Relaxed structures: Pm-3m YMg(100) on P-4m2 AlInAs2(100) [zincblende (110)]

10 cells of YMg(100) on 6 of AlInAs2(100), with [03-1] along [001]; the film is strained by +3.3% and −1.9% in the plane and −0.7% along its normal. The learned potential PET-MAD placed the film on the substrate, for up to three pairs of terminations. DFT then relaxed up to 6 Å on each side of the interface, with the rest of the substrate held and the rest of the film rigid, and the same atoms of each slab alone.

The interface (36 Al, 72 As, 36 In, 40 Mg and 40 Y atoms), relaxed in r2SCAN+rVV10:
224
Lattice="0 11.7964 0 -12.4194 0 0 0 0 51.2" pbc="T T F"
As -8.284 1.471 6.513
As -4.144 1.471 6.513
As -0.004 1.471 6.513
As -8.284 7.369 6.513
As -4.144 7.369 6.513
As -0.004 7.369 6.513
Al -10.353 2.555 7.256
Al -6.213 2.555 7.256
Al -2.074 2.555 7.256
Al -10.353 8.454 7.256
Al -6.213 8.454 7.256
Al -2.074 8.454 7.256
In -12.418 0.035 8.745
In -8.278 0.035 8.745
In -4.138 0.035 8.745
In -12.418 5.933 8.745
In -8.278 5.933 8.745
In -4.138 5.933 8.745
As -10.349 4.321 8.924
As -6.209 4.321 8.924
As -2.07 4.321 8.924
As -10.349 10.22 8.924
As -6.209 10.22 8.924
As -2.07 10.22 8.924
As -8.28 1.577 10.911
As -4.14 1.577 10.911
As 0 1.577 10.911
As -8.28 7.475 10.911
As -4.14 7.475 10.911
As 0 7.475 10.911
Al -10.35 2.933 10.966
Al -6.21 2.933 10.966
Al -2.07 2.933 10.966
Al -10.35 8.831 10.966
Al -6.21 8.831 10.966
Al -2.07 8.831 10.966
In -8.28 0 13.009
In -4.14 0 13.009
In 0 0 13.009
As -10.35 4.297 13.009
As -6.21 4.297 13.009
As -2.07 4.297 13.009
In -8.28 5.898 13.009
In -4.14 5.898 13.009
In 0 5.898 13.009
As -10.35 10.195 13.009
As -6.21 10.195 13.009
As -2.07 10.195 13.009
As -8.28 1.601 15.079
As -4.14 1.601 15.079
As 0 1.601 15.079
Al -10.35 2.949 15.079
Al -6.21 2.949 15.079
Al -2.07 2.949 15.079
As -8.28 7.499 15.079
As -4.14 7.499 15.079
As 0 7.499 15.079
Al -10.35 8.847 15.079
Al -6.21 8.847 15.079
Al -2.07 8.847 15.079
In -8.28 0 17.148
In -4.14 0 17.148
In 0 0 17.148
As -10.35 4.297 17.148
As -6.21 4.297 17.148
As -2.07 4.297 17.148
In -8.28 5.898 17.148
In -4.14 5.898 17.148
In 0 5.898 17.148
As -10.35 10.195 17.148
As -6.21 10.195 17.148
As -2.07 10.195 17.148
As -8.28 1.601 19.218
As -4.14 1.601 19.218
As 0 1.601 19.218
Al -10.35 2.949 19.218
Al -6.21 2.949 19.218
Al -2.07 2.949 19.218
As -8.28 7.499 19.218
As -4.14 7.499 19.218
As 0 7.499 19.218
Al -10.35 8.847 19.218
Al -6.21 8.847 19.218
Al -2.07 8.847 19.218
In -8.28 0 21.288
In -4.14 0 21.288
In 0 0 21.288
As -10.35 4.297 21.288
As -6.21 4.297 21.288
As -2.07 4.297 21.288
In -8.28 5.898 21.288
In -4.14 5.898 21.288
In 0 5.898 21.288
As -10.35 10.195 21.288
As -6.21 10.195 21.288
As -2.07 10.195 21.288
As -8.28 1.601 23.358
As -4.14 1.601 23.358
As 0 1.601 23.358
Al -10.35 2.949 23.358
Al -6.21 2.949 23.358
Al -2.07 2.949 23.358
As -8.28 7.499 23.358
As -4.14 7.499 23.358
As 0 7.499 23.358
Al -10.35 8.847 23.358
Al -6.21 8.847 23.358
Al -2.07 8.847 23.358
As -2.101 4.377 25.304
As -10.338 4.288 25.421
As -6.137 4.35 25.396
In -8.243 5.897 25.398
As -10.378 10.215 25.394
As -6.217 10.156 25.432
In -8.28 11.771 25.42
In -0.055 11.753 25.424
In -12.394 5.908 25.452
In -4.126 6.045 25.539
As -2.105 10.127 25.502
In -4.155 11.76 25.451
Al -2.128 2.753 27.113
Al -10.541 2.73 27.324
As -8.278 7.674 27.341
Al -6.222 2.93 27.387
As -8.302 1.608 27.517
As -12.364 7.574 27.543
As -0.142 1.376 27.609
Al -10.337 9.054 27.575
As -4.221 1.452 27.703
As -4.182 7.554 27.737
Al -2.051 8.884 27.693
Al -6.212 9.095 27.717
As -2.16 4.35 28.947
In -8.767 5.757 28.981
In -7.199 11.426 29.039
As -10.637 3.922 29.436
As -6.656 4.208 29.476
In -10.09 11.008 29.519
In -0.152 5.984 29.621
In -4.329 5.631 29.694
As -1.817 9.985 29.992
In -2.939 2 30.154
Y -4.417 11.211 30.434
Y -0.215 0.578 30.453
Y -8.843 1.861 30.707
As -5.625 8.758 30.787
As -9.298 7.537 30.955
Y -11.816 8.743 31.035
Y -3.081 7.839 31.46
Y -6.799 6.394 31.625
Y -5.487 3.012 31.733
Y -1.825 4.308 31.72
Y -8.006 9.94 31.656
Y -10.509 5.185 31.883
Mg -10.624 11.28 33.089
Mg -2.885 1.529 33.171
Mg -1.722 10.219 33.188
Mg -11.755 2.622 33.287
Mg -6.692 0.555 33.356
Mg -7.994 4.022 33.548
Mg -4.266 5.46 33.529
Mg -0.54 6.635 33.484
Mg -5.486 8.874 33.463
Mg -9.28 7.618 33.597
Y -9.237 1.683 35.178
Y -1.774 4.082 35.235
Y -11.718 8.926 35.221
Y -4.231 11.223 35.221
Y -5.399 2.923 35.299
Y -6.745 6.451 35.309
Y -2.955 7.735 35.268
Y -8.027 10.054 35.303
Y -0.565 0.557 35.353
Y -10.564 5.21 35.354
Mg -6.746 0.573 37.165
Mg -3.02 1.752 37.165
Mg -11.714 2.932 37.165
Mg -7.988 4.111 37.165
Mg -4.262 5.291 37.165
Mg -0.536 6.471 37.165
Mg -9.23 7.65 37.165
Mg -5.504 8.83 37.165
Mg -1.778 10.01 37.165
Mg -10.472 11.189 37.165
Y -0.536 0.573 39.054
Y -9.23 1.752 39.054
Y -5.504 2.932 39.054
Y -1.778 4.111 39.054
Y -10.472 5.291 39.054
Y -6.746 6.471 39.054
Y -3.02 7.65 39.054
Y -11.714 8.83 39.054
Y -7.988 10.01 39.054
Y -4.262 11.189 39.054
Mg -6.744 0.571 40.91
Mg -3.018 1.751 40.91
Mg -11.712 2.931 40.91
Mg -7.986 4.11 40.91
Mg -4.26 5.29 40.91
Mg -0.534 6.47 40.91
Mg -9.228 7.649 40.91
Mg -5.502 8.829 40.91
Mg -1.776 10.008 40.91
Mg -10.47 11.188 40.91
Y -0.537 0.57 42.807
Y -9.231 1.75 42.807
Y -5.505 2.929 42.807
Y -1.779 4.109 42.807
Y -10.473 5.289 42.807
Y -6.747 6.469 42.807
Y -3.021 7.648 42.807
Y -11.714 8.828 42.807
Y -7.989 10.007 42.807
Y -4.263 11.187 42.807
Mg -6.744 0.57 44.73
Mg -3.018 1.75 44.73
Mg -11.712 2.929 44.73
Mg -7.986 4.109 44.73
Mg -4.261 5.289 44.73
Mg -0.535 6.468 44.73
Mg -9.228 7.648 44.73
Mg -5.502 8.828 44.73
Mg -1.777 10.007 44.73
Mg -10.47 11.187 44.73

The strained slab of Pm-3m YMg(100) alone (40 Mg and 40 Y atoms), relaxed in r2SCAN+rVV10:
80
Lattice="0 11.7964 0 -12.4194 0 0 0 0 26.88" pbc="T T F"
Y -0.541 0.572 6.882
Y -9.233 1.753 6.882
Y -5.506 2.932 6.882
Y -1.783 4.111 6.884
Y -10.477 5.291 6.883
Y -6.751 6.471 6.881
Y -3.023 7.65 6.881
Y -11.716 8.831 6.883
Y -7.992 10.009 6.883
Y -4.267 11.189 6.882
Mg -6.75 0.573 8.675
Mg -3.024 1.75 8.676
Mg -11.716 2.93 8.676
Mg -7.992 4.112 8.676
Mg -4.268 5.293 8.676
Mg -0.54 6.472 8.677
Mg -9.233 7.649 8.677
Mg -5.507 8.828 8.676
Mg -1.782 10.009 8.677
Mg -10.476 11.191 8.677
Y -0.54 0.573 10.542
Y -9.232 1.752 10.542
Y -5.507 2.932 10.541
Y -1.783 4.111 10.541
Y -10.477 5.291 10.541
Y -6.75 6.471 10.543
Y -3.023 7.65 10.543
Y -11.716 8.83 10.542
Y -7.991 10.01 10.541
Y -4.267 11.189 10.542
Mg -6.749 0.572 12.443
Mg -3.023 1.752 12.443
Mg -11.717 2.931 12.443
Mg -7.991 4.111 12.443
Mg -4.265 5.291 12.443
Mg -0.54 6.47 12.443
Mg -9.233 7.65 12.443
Mg -5.507 8.83 12.443
Mg -1.782 10.009 12.443
Mg -10.475 11.189 12.443
Y -0.54 0.572 14.332
Y -9.233 1.752 14.332
Y -5.507 2.931 14.332
Y -1.782 4.111 14.332
Y -10.475 5.291 14.332
Y -6.749 6.47 14.332
Y -3.023 7.65 14.332
Y -11.717 8.83 14.332
Y -7.991 10.009 14.332
Y -4.265 11.189 14.332
Mg -6.748 0.571 16.188
Mg -3.022 1.751 16.188
Mg -11.715 2.93 16.188
Mg -7.99 4.11 16.188
Mg -4.264 5.29 16.188
Mg -0.538 6.469 16.188
Mg -9.232 7.649 16.188
Mg -5.506 8.829 16.188
Mg -1.78 10.008 16.188
Mg -10.473 11.188 16.188
Y -0.54 0.57 18.085
Y -9.234 1.75 18.085
Y -5.508 2.929 18.085
Y -1.782 4.109 18.085
Y -10.476 5.288 18.085
Y -6.75 6.468 18.085
Y -3.024 7.648 18.085
Y -11.718 8.827 18.085
Y -7.992 10.007 18.085
Y -4.266 11.187 18.085
Mg -6.748 0.57 20.008
Mg -3.022 1.749 20.008
Mg -11.716 2.929 20.008
Mg -7.99 4.109 20.008
Mg -4.264 5.288 20.008
Mg -0.538 6.468 20.008
Mg -9.232 7.648 20.008
Mg -5.506 8.827 20.008
Mg -1.78 10.007 20.008
Mg -10.474 11.187 20.008

The interface (36 Al, 72 As, 36 In, 40 Mg and 40 Y atoms), relaxed in r2SCAN+rVV10:
224
Lattice="0 11.7964 0 -12.4194 0 0 0 0 51.84" pbc="T T F"
As -10.351 4.077 6.806
As -6.212 4.077 6.806
As -2.072 4.077 6.806
As -10.351 9.975 6.806
As -6.212 9.975 6.806
As -2.072 9.975 6.806
In -8.281 5.458 7.46
In -4.142 5.458 7.46
In -0.002 5.458 7.46
In -8.281 11.357 7.46
In -4.142 11.357 7.46
In -0.002 11.357 7.46
Al -10.348 2.947 8.987
Al -6.208 2.947 8.987
Al -2.068 2.947 8.987
Al -10.348 8.846 8.987
Al -6.208 8.846 8.987
Al -2.068 8.846 8.987
As -8.278 1.599 9.052
As -4.139 1.599 9.052
As 0.001 1.599 9.052
As -8.278 7.498 9.052
As -4.139 7.498 9.052
As 0.001 7.498 9.052
As -10.346 4.267 11.109
As -6.206 4.267 11.109
As -2.066 4.267 11.109
In -12.415 5.884 11.148
In -8.275 5.884 11.148
In -4.136 5.884 11.148
As -10.346 10.165 11.109
As -6.206 10.165 11.109
As -2.066 10.165 11.109
In -12.415 11.782 11.148
In -8.275 11.782 11.148
In -4.136 11.782 11.148
As -8.28 1.601 13.193
As -4.14 1.601 13.193
As 0 1.601 13.193
Al -10.35 2.949 13.193
Al -6.21 2.949 13.193
Al -2.07 2.949 13.193
As -8.28 7.499 13.193
As -4.14 7.499 13.193
As 0 7.499 13.193
Al -10.35 8.847 13.193
Al -6.21 8.847 13.193
Al -2.07 8.847 13.193
In -8.28 0 15.263
In -4.14 0 15.263
In 0 0 15.263
As -10.35 4.297 15.263
As -6.21 4.297 15.263
As -2.07 4.297 15.263
In -8.28 5.898 15.263
In -4.14 5.898 15.263
In 0 5.898 15.263
As -10.35 10.195 15.263
As -6.21 10.195 15.263
As -2.07 10.195 15.263
As -8.28 1.601 17.333
As -4.14 1.601 17.333
As 0 1.601 17.333
Al -10.35 2.949 17.333
Al -6.21 2.949 17.333
Al -2.07 2.949 17.333
As -8.28 7.499 17.333
As -4.14 7.499 17.333
As 0 7.499 17.333
Al -10.35 8.847 17.333
Al -6.21 8.847 17.333
Al -2.07 8.847 17.333
In -8.28 0 19.402
In -4.14 0 19.402
In 0 0 19.402
As -10.35 4.297 19.402
As -6.21 4.297 19.402
As -2.07 4.297 19.402
In -8.28 5.898 19.402
In -4.14 5.898 19.402
In 0 5.898 19.402
As -10.35 10.195 19.402
As -6.21 10.195 19.402
As -2.07 10.195 19.402
As -8.28 1.601 21.472
As -4.14 1.601 21.472
As 0 1.601 21.472
Al -10.35 2.949 21.472
Al -6.21 2.949 21.472
Al -2.07 2.949 21.472
As -8.28 7.499 21.472
As -4.14 7.499 21.472
As 0 7.499 21.472
Al -10.35 8.847 21.472
Al -6.21 8.847 21.472
Al -2.07 8.847 21.472
In -8.28 0 23.542
In -4.14 0 23.542
In 0 0 23.542
As -10.35 4.297 23.542
As -6.21 4.297 23.542
As -2.07 4.297 23.542
In -8.28 5.898 23.542
In -4.14 5.898 23.542
In 0 5.898 23.542
As -10.35 10.195 23.542
As -6.21 10.195 23.542
As -2.07 10.195 23.542
Al -10.426 8.722 25.481
As -12.372 1.627 25.605
As -8.235 1.671 25.577
Al -2.05 2.894 25.55
Al -10.317 2.985 25.647
Al -6.164 2.996 25.632
As -8.307 7.499 25.642
As -4.148 7.526 25.613
Al -2.075 8.838 25.584
Al -6.235 8.87 25.637
As -4.144 1.573 25.69
As -0.054 7.38 25.69
As -10.429 10.253 27.314
In -8.227 11.654 27.413
As -2.103 10.322 27.538
As -2.059 4.172 27.606
As -6.22 4.457 27.633
In -4.043 5.898 27.648
In -0.003 0.127 27.748
As -10.222 4.194 27.841
In -12.364 5.779 27.805
As -6.228 10.028 27.795
In -4.318 0.033 27.867
In -8.305 6.085 27.868
Al -1.752 8.943 29.485
Al -10.439 9.397 29.53
Al -2.481 2.826 29.638
As -8.755 0.641 29.862
Al -9.368 3.043 29.929
As -12.172 7.448 29.878
As -0.553 1.386 30.025
Al -6.477 3.995 30.019
As -3.42 6.696 30.064
As -4.717 1.469 30.208
As -8.192 7.436 30.226
Y -7.08 10.111 30.576
Al -4.129 9.059 30.773
Y -0.053 4.231 31.043
Y -2.568 11.503 31.445
Y -10.978 0.151 31.512
Y -5.656 6.739 31.715
Y -7.393 1.887 31.95
Y -8.784 5.202 31.923
Y -3.955 3.615 31.985
Y -1.665 7.691 32.086
Y -10.373 8.37 32.109
Mg -5.042 0.511 33.643
Mg -1.277 1.911 33.585
Mg -10.286 2.896 33.557
Mg -4.096 9.123 33.592
Mg -0.255 10.139 33.676
Mg -8.717 11.028 33.685
Mg -11.553 6.149 33.815
Mg -6.377 4.255 33.932
Mg -7.645 7.826 33.932
Mg -2.427 5.301 34.026
Y -7.668 1.791 35.531
Y -5.016 6.555 35.545
Y -11.296 0.559 35.557
Y -3.905 2.881 35.6
Y -8.919 5.33 35.577
Y -10.21 8.842 35.612
Y -2.597 11.276 35.565
Y -1.355 7.774 35.679
Y -6.349 10.113 35.682
Y -0.145 4.017 35.754
Mg -5.123 0.602 37.488
Mg -1.397 1.781 37.488
Mg -10.091 2.961 37.488
Mg -6.365 4.14 37.488
Mg -2.639 5.32 37.488
Mg -11.333 6.5 37.488
Mg -7.607 7.679 37.488
Mg -3.881 8.859 37.488
Mg -0.155 10.039 37.488
Mg -8.849 11.218 37.488
Y -11.333 0.602 39.376
Y -7.607 1.781 39.376
Y -3.881 2.961 39.376
Y -0.155 4.14 39.376
Y -8.849 5.32 39.376
Y -5.123 6.5 39.376
Y -1.397 7.679 39.376
Y -10.091 8.859 39.376
Y -6.365 10.039 39.376
Y -2.639 11.218 39.376
Mg -5.121 0.6 41.233
Mg -1.395 1.78 41.233
Mg -10.089 2.96 41.233
Mg -6.363 4.139 41.233
Mg -2.637 5.319 41.233
Mg -11.331 6.499 41.233
Mg -7.605 7.678 41.233
Mg -3.879 8.858 41.233
Mg -0.153 10.037 41.233
Mg -8.847 11.217 41.233
Y -11.334 0.599 43.13
Y -7.608 1.779 43.13
Y -3.882 2.958 43.13
Y -0.156 4.138 43.13
Y -8.85 5.318 43.13
Y -5.124 6.497 43.13
Y -1.398 7.677 43.13
Y -10.091 8.857 43.13
Y -6.366 10.036 43.13
Y -2.64 11.216 43.13
Mg -5.121 0.599 45.053
Mg -1.395 1.779 45.053
Mg -10.089 2.958 45.053
Mg -6.363 4.138 45.053
Mg -2.638 5.318 45.053
Mg -11.331 6.497 45.053
Mg -7.605 7.677 45.053
Mg -3.879 8.857 45.053
Mg -0.154 10.036 45.053
Mg -8.847 11.216 45.053

The interface (36 Al, 72 As, 36 In, 40 Mg and 40 Y atoms), relaxed in r2SCAN+rVV10:
224
Lattice="0 11.7964 0 -12.4194 0 0 0 0 51.2" pbc="T T F"
As -8.284 1.471 6.801
As -4.144 1.471 6.801
As -0.004 1.471 6.801
As -8.284 7.369 6.801
As -4.144 7.369 6.801
As -0.004 7.369 6.801
Al -10.353 2.555 7.544
Al -6.213 2.555 7.544
Al -2.074 2.555 7.544
Al -10.353 8.454 7.544
Al -6.213 8.454 7.544
Al -2.074 8.454 7.544
In -12.418 0.035 9.032
In -8.278 0.035 9.032
In -4.138 0.035 9.032
In -12.418 5.933 9.032
In -8.278 5.933 9.032
In -4.138 5.933 9.032
As -10.349 4.321 9.211
As -6.209 4.321 9.211
As -2.07 4.321 9.211
As -10.349 10.22 9.211
As -6.209 10.22 9.211
As -2.07 10.22 9.211
As -8.28 1.577 11.198
As -4.14 1.577 11.198
As 0 1.577 11.198
As -8.28 7.475 11.198
As -4.14 7.475 11.198
As 0 7.475 11.198
Al -10.35 2.933 11.253
Al -6.21 2.933 11.253
Al -2.07 2.933 11.253
Al -10.35 8.831 11.253
Al -6.21 8.831 11.253
Al -2.07 8.831 11.253
In -8.28 0 13.296
In -4.14 0 13.296
In 0 0 13.296
As -10.35 4.297 13.296
As -6.21 4.297 13.296
As -2.07 4.297 13.296
In -8.28 5.898 13.296
In -4.14 5.898 13.296
In 0 5.898 13.296
As -10.35 10.195 13.296
As -6.21 10.195 13.296
As -2.07 10.195 13.296
As -8.28 1.601 15.366
As -4.14 1.601 15.366
As 0 1.601 15.366
Al -10.35 2.949 15.366
Al -6.21 2.949 15.366
Al -2.07 2.949 15.366
As -8.28 7.499 15.366
As -4.14 7.499 15.366
As 0 7.499 15.366
Al -10.35 8.847 15.366
Al -6.21 8.847 15.366
Al -2.07 8.847 15.366
In -8.28 0 17.436
In -4.14 0 17.436
In 0 0 17.436
As -10.35 4.297 17.436
As -6.21 4.297 17.436
As -2.07 4.297 17.436
In -8.28 5.898 17.436
In -4.14 5.898 17.436
In 0 5.898 17.436
As -10.35 10.195 17.436
As -6.21 10.195 17.436
As -2.07 10.195 17.436
As -8.28 1.601 19.506
As -4.14 1.601 19.506
As 0 1.601 19.506
Al -10.35 2.949 19.506
Al -6.21 2.949 19.506
Al -2.07 2.949 19.506
As -8.28 7.499 19.506
As -4.14 7.499 19.506
As 0 7.499 19.506
Al -10.35 8.847 19.506
Al -6.21 8.847 19.506
Al -2.07 8.847 19.506
In -8.28 0 21.576
In -4.14 0 21.576
In 0 0 21.576
As -10.35 4.297 21.576
As -6.21 4.297 21.576
As -2.07 4.297 21.576
In -8.28 5.898 21.576
In -4.14 5.898 21.576
In 0 5.898 21.576
As -10.35 10.195 21.576
As -6.21 10.195 21.576
As -2.07 10.195 21.576
As -8.28 1.601 23.646
As -4.14 1.601 23.646
As 0 1.601 23.646
Al -10.35 2.949 23.646
Al -6.21 2.949 23.646
Al -2.07 2.949 23.646
As -8.28 7.499 23.646
As -4.14 7.499 23.646
As 0 7.499 23.646
Al -10.35 8.847 23.646
Al -6.21 8.847 23.646
Al -2.07 8.847 23.646
As -6.261 4.398 25.579
As -2.033 4.4 25.607
As -6.187 10.271 25.564
As -10.363 10.211 25.705
In -8.301 11.79 25.705
In -4.065 11.779 25.693
In -0.017 0.015 25.768
As -10.335 4.272 25.797
In -12.358 5.947 25.78
In -4.142 5.918 25.762
In -8.327 5.996 25.841
As -2.039 10.134 25.804
Al -6.203 8.777 27.449
As -4.139 1.795 27.56
Al -6.298 3.018 27.578
Al -2.05 3.103 27.65
As -8.254 1.493 27.824
Al -10.315 2.84 27.842
Al -10.331 8.999 27.84
As -0.089 1.607 27.886
As -4.169 7.41 27.933
As -12.327 7.493 27.926
Al -2.095 8.796 27.921
As -8.278 7.524 28.052
As -6.017 10.244 29.329
As -1.945 4.629 29.572
In -6.414 4.69 29.61
In -4.241 0.345 29.713
As -10.686 10.44 29.898
In -8.193 11.631 29.967
In -10.931 6.412 30.093
In -1.065 0.69 30.22
As -9.981 3.763 30.172
Mg -6.565 7.611 30.334
As -1.985 9.642 30.28
In -3.962 6.152 30.491
Mg -1.181 7.144 30.579
As -5.577 2.463 30.943
Mg -10.785 1.132 31.039
Mg -0.029 3.911 31.145
Mg -3.072 2.905 31.222
Mg -9.319 8.675 31.28
Mg -8.535 5.562 31.538
Mg -7.956 2.238 31.569
Mg -6.24 10.146 31.857
Mg -2.844 11.366 32.031
Y -12.318 10.013 32.326
Y -3.591 8.474 32.744
Y -5.77 4.639 32.836
Y -2.146 5.382 33.155
Y -8.817 11.383 33.235
Y -5.124 1.047 33.296
Y -11.187 6.662 33.275
Y -0.981 1.75 33.395
Y -10.195 3.2 33.363
Y -7.469 7.806 33.594
Mg -7.549 2.117 34.997
Mg -1.202 7.932 35.014
Mg -10.08 9.09 35.05
Mg -5.987 10.203 35.003
Mg -2.48 11.181 34.963
Mg -3.59 3.175 35.074
Mg -8.598 5.328 35.077
Mg -11.105 0.608 35.173
Mg -4.812 6.653 35.153
Mg -0.003 4.309 35.26
Y -4.915 0.75 36.984
Y -1.19 1.929 36.984
Y -9.883 3.109 36.984
Y -6.157 4.288 36.984
Y -2.432 5.468 36.984
Y -11.125 6.648 36.984
Y -7.399 7.827 36.984
Y -3.673 9.007 36.984
Y -12.367 10.187 36.984
Y -8.641 11.366 36.984
Mg -11.125 0.75 38.872
Mg -7.399 1.929 38.872
Mg -3.673 3.109 38.872
Mg -12.367 4.288 38.872
Mg -8.641 5.468 38.872
Mg -4.915 6.648 38.872
Mg -1.19 7.827 38.872
Mg -9.883 9.007 38.872
Mg -6.157 10.187 38.872
Mg -2.432 11.366 38.872
Y -4.918 0.75 40.752
Y -1.192 1.929 40.752
Y -9.886 3.109 40.752
Y -6.16 4.289 40.752
Y -2.434 5.468 40.752
Y -11.128 6.648 40.752
Y -7.402 7.828 40.752
Y -3.676 9.007 40.752
Y -12.37 10.187 40.752
Y -8.644 11.367 40.752
Mg -11.124 0.751 42.631
Mg -7.398 1.93 42.631
Mg -3.672 3.11 42.631
Mg -12.366 4.29 42.631
Mg -8.64 5.469 42.631
Mg -4.914 6.649 42.631
Mg -1.188 7.828 42.631
Mg -9.882 9.008 42.631
Mg -6.156 10.188 42.631
Mg -2.43 11.367 42.631
Y -4.917 0.748 44.44
Y -1.191 1.928 44.44
Y -9.884 3.108 44.44
Y -6.158 4.287 44.44
Y -2.433 5.467 44.44
Y -11.126 6.646 44.44
Y -7.4 7.826 44.44
Y -3.675 9.006 44.44
Y -12.368 10.185 44.44
Y -8.642 11.365 44.44

The strained slab of Pm-3m YMg(100) alone (40 Mg and 40 Y atoms), relaxed in r2SCAN+rVV10:
80
Lattice="0 11.7964 0 -12.4194 0 0 0 0 26.88" pbc="T T F"
Mg -11.097 0.733 6.818
Mg -7.371 1.913 6.818
Mg -3.646 3.092 6.818
Mg -12.339 4.272 6.818
Mg -8.613 5.451 6.818
Mg -4.888 6.631 6.818
Mg -1.162 7.811 6.818
Mg -9.855 8.99 6.818
Mg -6.13 10.17 6.818
Mg -2.404 11.35 6.818
Y -4.888 0.733 8.798
Y -1.162 1.913 8.798
Y -9.855 3.092 8.798
Y -6.13 4.272 8.798
Y -2.404 5.452 8.798
Y -11.098 6.631 8.798
Y -7.372 7.811 8.798
Y -3.646 8.991 8.798
Y -12.339 10.17 8.798
Y -8.614 11.35 8.798
Mg -11.098 0.733 10.686
Mg -7.372 1.913 10.686
Mg -3.646 3.092 10.686
Mg -12.339 4.272 10.686
Mg -8.614 5.452 10.686
Mg -4.888 6.631 10.686
Mg -1.162 7.811 10.686
Mg -9.855 8.991 10.686
Mg -6.13 10.17 10.686
Mg -2.404 11.35 10.686
Y -4.888 0.734 12.55
Y -1.162 1.913 12.55
Y -9.856 3.093 12.55
Y -6.13 4.272 12.55
Y -2.404 5.452 12.55
Y -11.098 6.632 12.55
Y -7.372 7.811 12.55
Y -3.646 8.991 12.55
Y -12.34 10.171 12.55
Y -8.614 11.35 12.55
Mg -11.098 0.734 14.439
Mg -7.372 1.913 14.439
Mg -3.646 3.093 14.439
Mg -12.34 4.272 14.439
Mg -8.614 5.452 14.439
Mg -4.888 6.632 14.439
Mg -1.162 7.811 14.439
Mg -9.856 8.991 14.439
Mg -6.13 10.171 14.439
Mg -2.404 11.35 14.439
Y -4.891 0.734 16.318
Y -1.165 1.913 16.318
Y -9.858 3.093 16.318
Y -6.133 4.273 16.318
Y -2.407 5.452 16.318
Y -11.101 6.632 16.318
Y -7.375 7.812 16.318
Y -3.649 8.991 16.318
Y -12.342 10.171 16.318
Y -8.617 11.351 16.318
Mg -11.097 0.735 18.197
Mg -7.371 1.914 18.197
Mg -3.645 3.094 18.197
Mg -12.339 4.274 18.197
Mg -8.613 5.453 18.197
Mg -4.887 6.633 18.197
Mg -1.161 7.813 18.197
Mg -9.855 8.992 18.197
Mg -6.129 10.172 18.197
Mg -2.403 11.351 18.197
Y -4.889 0.732 20.007
Y -1.163 1.912 20.007
Y -9.857 3.092 20.007
Y -6.131 4.271 20.007
Y -2.405 5.451 20.007
Y -11.099 6.631 20.007
Y -7.373 7.81 20.007
Y -3.647 8.99 20.007
Y -12.341 10.169 20.007
Y -8.615 11.349 20.007
